Relaxed structures: Im-3m Ta(100) on Pnma Cr3C(001)

6 cells of Ta(100) on 2 of Cr3C(001), with [001] along [010]; the film is strained by +5.0% and −0.4% in the plane and −2.9% along its normal. The learned potential PET-MAD placed the film on the substrate, for up to three pairs of terminations. DFT then relaxed up to 6 Å on each side of the interface, with the rest of the substrate held and the rest of the film rigid, and the same atoms of each slab alone.

The interface (C24Cr72Ta42), relaxed in r2SCAN+rVV10:
138
Lattice="0 6.5582 0 -10.374 0 0 0 0 38.4" pbc="T T F"
C -6.924 4.922 7.361
C -1.737 4.922 7.361
Cr -6.917 0.276 8.162
Cr -1.73 0.276 8.162
C -8.269 1.641 8.192
C -3.082 1.641 8.192
Cr -6.916 3.005 8.161
Cr -1.729 3.005 8.161
Cr -5.294 4.922 8.223
Cr -0.107 4.922 8.223
Cr -7.979 4.92 8.921
Cr -2.792 4.92 8.921
Cr -9.445 0.34 8.985
Cr -4.258 0.34 8.985
Cr -9.445 2.942 8.986
Cr -4.258 2.942 8.986
C -5.8 1.641 9.3
C -0.613 1.641 9.3
C -9.733 4.917 10.051
C -4.546 4.917 10.051
Cr -7.61 1.641 10.31
Cr -2.423 1.641 10.31
Cr -6.148 3.642 10.341
Cr -0.961 3.642 10.341
Cr -6.149 6.196 10.342
Cr -0.962 6.196 10.342
Cr -10.24 1.639 11.196
Cr -5.053 1.639 11.196
Cr -8.697 3.652 11.205
Cr -3.51 3.652 11.205
Cr -8.699 6.187 11.204
Cr -3.512 6.187 11.204
C -7.11 4.918 11.616
C -1.923 4.918 11.616
C -8.436 1.641 12.184
C -3.249 1.641 12.184
Cr -6.877 0.363 12.615
Cr -1.69 0.363 12.615
Cr -6.877 2.916 12.615
Cr -1.69 2.916 12.615
Cr -5.316 4.919 12.589
Cr -0.129 4.919 12.589
Cr -9.47 0.363 13.421
Cr -4.283 0.363 13.421
Cr -9.47 2.916 13.421
Cr -4.283 2.916 13.421
Cr -7.91 4.919 13.446
Cr -2.723 4.919 13.446
C -5.841 1.64 13.818
C -0.654 1.64 13.818
C -9.72 4.919 14.453
C -4.533 4.919 14.453
Cr -7.651 1.64 14.824
Cr -2.464 1.64 14.824
Cr -6.091 3.642 14.85
Cr -0.904 3.642 14.85
Cr -6.091 6.195 14.85
Cr -0.904 6.195 14.85
Cr -3.483 3.657 15.643
Cr -10.258 1.63 15.74
Cr -5.027 1.64 15.66
Cr -8.716 3.673 15.681
Cr -8.708 6.19 15.676
Cr -3.493 6.17 15.653
C -7.133 4.926 16.059
C -1.921 4.918 16.091
C -3.231 1.638 16.701
C -8.432 1.654 16.71
Cr -6.854 0.389 17.039
Cr -6.866 2.906 17.033
Cr -1.637 2.953 17.037
Cr -1.701 0.309 17.066
Cr -5.337 4.929 17.061
Cr -0.192 4.968 17.264
Cr -4.311 0.331 17.827
Cr -4.352 2.96 17.803
Cr -9.495 3.01 17.87
Cr -7.924 4.94 17.914
Cr -9.44 0.331 17.953
C -0.579 1.562 18.021
Cr -2.787 4.857 17.955
C -5.847 1.643 18.323
Cr -2.471 1.82 18.861
C -4.612 4.926 19.031
Cr -7.77 1.664 19.141
C -9.616 5.025 19.148
Cr -6.178 3.6 19.225
Cr -6.161 6.25 19.23
Cr -1.135 4.059 19.559
Cr -0.791 6.401 19.714
Cr -0.119 2.205 19.857
Cr -4.693 1.585 20.045
Cr -3.448 6.224 20.049
Cr -8.199 3.589 20.132
Cr -8.276 6.304 20.145
Cr -3.671 3.589 20.204
Ta -5.738 4.939 21.404
Ta -2.224 1.619 21.506
Ta -6.439 1.69 21.562
Ta -9.709 4.852 21.604
Ta -9.358 1.45 21.767
Ta -2.366 4.936 21.764
Ta -4.276 0.115 23.051
Ta -4.283 3.143 23.062
Ta -7.709 3.344 23.23
Ta -7.693 6.421 23.207
Ta -0.741 3.19 23.271
Ta -0.782 6.498 23.317
Ta -5.99 1.605 24.774
Ta -2.557 1.604 24.784
Ta -9.418 4.861 24.833
Ta -5.917 4.891 24.757
Ta -2.562 4.866 24.833
Ta -9.398 1.593 24.86
Ta -7.702 3.239 26.411
Ta -4.244 3.239 26.411
Ta -0.786 3.239 26.411
Ta -7.702 6.518 26.411
Ta -4.244 6.518 26.411
Ta -0.786 6.518 26.411
Ta -9.43 1.599 28.032
Ta -5.972 1.599 28.032
Ta -2.514 1.599 28.032
Ta -9.43 4.878 28.032
Ta -5.972 4.878 28.032
Ta -2.514 4.878 28.032
Ta -7.705 3.235 29.676
Ta -4.247 3.235 29.676
Ta -0.789 3.235 29.676
Ta -7.705 6.515 29.676
Ta -4.247 6.515 29.676
Ta -0.789 6.515 29.676
Ta -9.436 1.597 31.06
Ta -5.978 1.597 31.06
Ta -2.52 1.597 31.06
Ta -9.436 4.877 31.06
Ta -5.978 4.877 31.06
Ta -2.52 4.877 31.06

The strained slab of Im-3m Ta(100) alone (Ta42), relaxed in r2SCAN+rVV10:
42
Lattice="0 6.5582 0 -10.374 0 0 0 0 22.4" pbc="T T F"
Ta -9.422 1.593 6.562
Ta -5.964 1.593 6.562
Ta -2.506 1.593 6.562
Ta -9.422 4.872 6.562
Ta -5.964 4.872 6.562
Ta -2.505 4.872 6.562
Ta -7.693 3.233 7.938
Ta -4.235 3.233 7.938
Ta -0.777 3.233 7.938
Ta -7.693 6.512 7.938
Ta -4.235 6.512 7.938
Ta -0.777 6.512 7.938
Ta -9.422 1.593 9.559
Ta -5.964 1.593 9.559
Ta -2.506 1.593 9.559
Ta -9.422 4.872 9.559
Ta -5.964 4.872 9.559
Ta -2.506 4.872 9.559
Ta -7.693 3.233 11.199
Ta -4.235 3.233 11.199
Ta -0.777 3.233 11.199
Ta -7.693 6.512 11.199
Ta -4.235 6.512 11.199
Ta -0.777 6.512 11.199
Ta -9.421 1.593 12.82
Ta -5.963 1.593 12.82
Ta -2.505 1.593 12.82
Ta -9.421 4.872 12.82
Ta -5.963 4.872 12.82
Ta -2.505 4.872 12.82
Ta -7.696 3.229 14.464
Ta -4.238 3.229 14.464
Ta -0.78 3.229 14.464
Ta -7.696 6.508 14.464
Ta -4.238 6.508 14.464
Ta -0.78 6.508 14.464
Ta -9.427 1.591 15.848
Ta -5.969 1.591 15.848
Ta -2.511 1.591 15.848
Ta -9.427 4.87 15.848
Ta -5.969 4.87 15.848
Ta -2.511 4.87 15.848

The interface (C24Cr72Ta42), relaxed in r2SCAN+rVV10:
138
Lattice="0 6.5582 0 -10.374 0 0 0 0 38.4" pbc="T T F"
Cr -5.427 4.915 7.573
Cr -0.24 4.915 7.573
Cr -7.024 0.307 7.708
Cr -1.837 0.307 7.708
Cr -7.001 3 7.695
Cr -1.814 3 7.695
Cr -7.908 4.921 8.279
Cr -2.721 4.921 8.279
Cr -9.389 0.366 8.392
Cr -4.202 0.366 8.392
Cr -9.376 2.911 8.386
Cr -4.189 2.911 8.386
C -5.809 1.646 8.729
C -0.622 1.646 8.729
C -9.692 4.917 9.31
C -4.505 4.917 9.31
Cr -6.108 3.642 9.703
Cr -0.921 3.642 9.703
Cr -6.111 6.196 9.701
Cr -0.924 6.196 9.701
Cr -7.614 1.641 9.754
Cr -2.427 1.641 9.754
Cr -10.228 1.639 10.613
Cr -5.041 1.639 10.613
Cr -8.701 3.676 10.581
Cr -3.514 3.676 10.581
Cr -8.702 6.162 10.578
Cr -3.515 6.162 10.578
C -7.095 4.919 10.998
C -1.908 4.919 10.998
C -8.435 1.641 11.607
C -3.248 1.641 11.607
Cr -6.86 0.372 11.988
Cr -1.673 0.372 11.988
Cr -6.861 2.909 11.99
Cr -1.674 2.909 11.99
Cr -5.335 4.921 12.002
Cr -0.148 4.921 12.002
Cr -9.47 0.363 12.826
Cr -4.283 0.363 12.826
Cr -9.47 2.916 12.826
Cr -4.283 2.916 12.826
Cr -7.91 4.919 12.851
Cr -2.723 4.919 12.851
C -5.841 1.64 13.222
C -0.654 1.64 13.222
C -9.72 4.919 13.858
C -4.533 4.919 13.858
Cr -7.651 1.64 14.229
Cr -2.464 1.64 14.229
Cr -6.091 3.642 14.254
Cr -0.904 3.642 14.254
Cr -6.091 6.195 14.254
Cr -0.904 6.195 14.254
Cr -10.247 1.639 15.075
Cr -5.044 1.639 15.088
Cr -8.705 3.643 15.068
Cr -3.467 3.65 15.078
Cr -8.704 6.194 15.068
Cr -3.468 6.185 15.08
C -7.139 4.918 15.426
C -1.931 4.917 15.557
C -8.461 1.639 16.066
C -3.247 1.638 16.073
Cr -6.877 0.39 16.448
Cr -6.88 2.89 16.449
Cr -5.312 4.918 16.373
Cr -1.681 0.392 16.542
Cr -1.682 2.885 16.544
Cr -0.125 4.918 16.456
Cr -9.454 0.395 17.336
Cr -4.215 0.374 17.338
Cr -9.455 2.881 17.335
Cr -4.224 2.906 17.326
Cr -7.932 4.92 17.263
Cr -2.694 4.922 17.535
C -5.845 1.641 17.666
C -0.652 1.639 17.838
C -9.708 4.915 18.295
C -4.554 4.922 18.257
Cr -6.118 3.666 18.508
Cr -6.119 6.176 18.51
Cr -0.877 3.632 18.738
Cr -0.863 6.206 18.734
Cr -7.573 1.638 18.817
Cr -2.47 1.626 18.789
Cr -8.532 3.67 19.438
Cr -8.534 6.159 19.445
Cr -5.017 1.641 19.491
C -2.097 4.926 19.602
Cr -10.276 1.647 19.781
Cr -3.86 3.7 19.773
C -7.029 4.921 19.757
Cr -3.914 6.108 19.833
C -3.312 1.637 20.51
C -8.199 1.664 20.737
Ta -6.453 0.077 21.13
Ta -6.443 3.227 21.128
Ta -1.943 3.296 21.193
Ta -1.937 6.548 21.179
Ta -9.496 0.027 21.666
Ta -9.497 3.292 21.664
Ta -4.246 1.643 22.424
Ta -4.239 4.928 22.597
Ta -7.708 4.932 23.049
Ta -7.699 1.655 23.094
Ta -0.761 1.651 23.161
Ta -0.817 4.932 23.226
Ta -2.614 0.025 24.488
Ta -5.884 3.312 24.465
Ta -2.613 3.274 24.487
Ta -5.885 6.547 24.465
Ta -9.384 0.008 24.691
Ta -9.384 3.296 24.69
Ta -7.68 1.65 26.185
Ta -4.222 1.65 26.185
Ta -0.764 1.65 26.185
Ta -7.68 4.929 26.185
Ta -4.222 4.929 26.185
Ta -0.764 4.929 26.185
Ta -9.409 0.011 27.805
Ta -5.951 0.011 27.805
Ta -2.493 0.011 27.805
Ta -9.409 3.29 27.805
Ta -5.951 3.29 27.805
Ta -2.493 3.29 27.805
Ta -7.684 1.647 29.449
Ta -4.226 1.647 29.449
Ta -0.768 1.647 29.449
Ta -7.684 4.926 29.449
Ta -4.226 4.926 29.449
Ta -0.768 4.926 29.449
Ta -9.415 0.009 30.833
Ta -5.957 0.009 30.833
Ta -2.499 0.009 30.833
Ta -9.415 3.288 30.833
Ta -5.957 3.288 30.833
Ta -2.499 3.288 30.833

The interface (C24Cr72Ta42), relaxed in r2SCAN+rVV10:
138
Lattice="0 6.5582 0 -10.374 0 0 0 0 38.4" pbc="T T F"
C -8.258 1.64 7.711
C -3.071 1.64 7.711
Cr -5.44 4.919 7.662
Cr -0.253 4.919 7.662
Cr -6.879 0.288 7.768
Cr -1.692 0.288 7.768
Cr -6.874 2.986 7.765
Cr -1.687 2.986 7.765
Cr -9.439 0.319 8.439
Cr -4.252 0.319 8.439
Cr -9.437 2.961 8.438
Cr -4.25 2.961 8.438
Cr -7.894 4.918 8.413
Cr -2.707 4.918 8.413
C -5.769 1.641 8.825
C -0.582 1.641 8.825
C -9.695 4.918 9.422
C -4.508 4.918 9.422
Cr -7.613 1.644 9.8
Cr -2.426 1.644 9.8
Cr -6.126 3.663 9.844
Cr -0.939 3.663 9.844
Cr -6.128 6.178 9.844
Cr -0.941 6.178 9.844
Cr -10.218 1.641 10.683
Cr -5.031 1.641 10.683
Cr -8.708 3.673 10.684
Cr -3.521 3.673 10.684
Cr -8.707 6.168 10.679
Cr -3.52 6.168 10.679
C -7.114 4.92 11.119
C -1.927 4.92 11.119
C -8.434 1.641 11.678
C -3.247 1.641 11.678
Cr -6.865 0.384 12.078
Cr -1.678 0.384 12.078
Cr -6.866 2.897 12.079
Cr -1.679 2.897 12.079
Cr -5.335 4.921 12.109
Cr -0.148 4.921 12.109
Cr -9.47 0.363 12.924
Cr -4.283 0.363 12.924
Cr -9.47 2.916 12.924
Cr -4.283 2.916 12.924
Cr -7.91 4.919 12.949
Cr -2.723 4.919 12.949
C -5.841 1.64 13.32
C -0.654 1.64 13.32
C -9.72 4.919 13.956
C -4.533 4.919 13.956
Cr -7.651 1.64 14.327
Cr -2.464 1.64 14.327
Cr -6.091 3.642 14.353
Cr -0.904 3.642 14.353
Cr -6.091 6.195 14.353
Cr -0.904 6.195 14.353
Cr -3.469 3.658 15.143
Cr -3.469 6.179 15.143
Cr -10.242 1.64 15.195
Cr -5.035 1.64 15.172
Cr -8.705 3.658 15.189
Cr -8.705 6.18 15.188
C -7.144 4.919 15.591
C -1.906 4.919 15.599
C -8.454 1.64 16.197
C -3.209 1.64 16.178
Cr -5.304 4.919 16.488
Cr -1.661 0.349 16.569
Cr -6.882 0.384 16.555
Cr -6.882 2.896 16.555
Cr -1.661 2.93 16.569
Cr -0.14 4.919 16.682
Cr -4.28 0.351 17.309
Cr -4.28 2.928 17.309
Cr -9.453 0.349 17.433
Cr -9.453 2.93 17.433
Cr -7.938 4.919 17.488
Cr -2.742 4.919 17.46
C -0.648 1.64 17.723
C -5.832 1.64 17.76
C -4.602 4.919 18.337
C -9.764 4.919 18.604
Cr -2.517 1.64 18.662
Cr -6.075 3.581 18.727
Cr -6.075 6.257 18.727
Cr -7.658 1.64 18.843
Cr -0.928 3.607 18.956
Cr -0.928 6.231 18.956
C -7.229 4.919 19.411
C -2.228 4.919 19.408
Cr -10.312 1.64 19.559
Cr -4.838 1.639 19.553
Cr -3.608 3.599 19.566
Cr -3.608 6.238 19.566
Cr -8.506 3.542 19.747
Cr -8.506 6.295 19.747
Ta -6.512 1.639 21.214
Ta -2.307 1.639 21.192
Ta -6.074 4.918 21.22
Ta -9.852 4.918 21.338
Ta -2.46 4.918 21.523
Ta -9.372 1.639 21.647
Ta -4.37 0.078 22.75
Ta -4.37 3.2 22.751
Ta -7.787 3.401 22.947
Ta -7.787 6.435 22.947
Ta -0.873 0.016 23.042
Ta -0.873 3.262 23.042
Ta -6.057 1.639 24.484
Ta -2.694 1.639 24.48
Ta -6.022 4.918 24.471
Ta -2.676 4.918 24.541
Ta -9.478 1.639 24.587
Ta -9.541 4.918 24.579
Ta -7.806 3.278 26.137
Ta -4.348 3.278 26.137
Ta -0.89 3.278 26.137
Ta -7.806 6.558 26.137
Ta -4.348 6.558 26.137
Ta -0.89 6.558 26.137
Ta -9.535 1.639 27.758
Ta -6.077 1.639 27.758
Ta -2.619 1.639 27.758
Ta -9.535 4.918 27.758
Ta -6.077 4.918 27.758
Ta -2.619 4.918 27.758
Ta -7.81 3.275 29.402
Ta -4.352 3.275 29.402
Ta -0.894 3.275 29.402
Ta -7.81 6.554 29.402
Ta -4.352 6.554 29.402
Ta -0.894 6.554 29.402
Ta -9.541 1.637 30.786
Ta -6.083 1.637 30.786
Ta -2.625 1.637 30.786
Ta -9.541 4.916 30.786
Ta -6.083 4.916 30.786
Ta -2.625 4.916 30.786
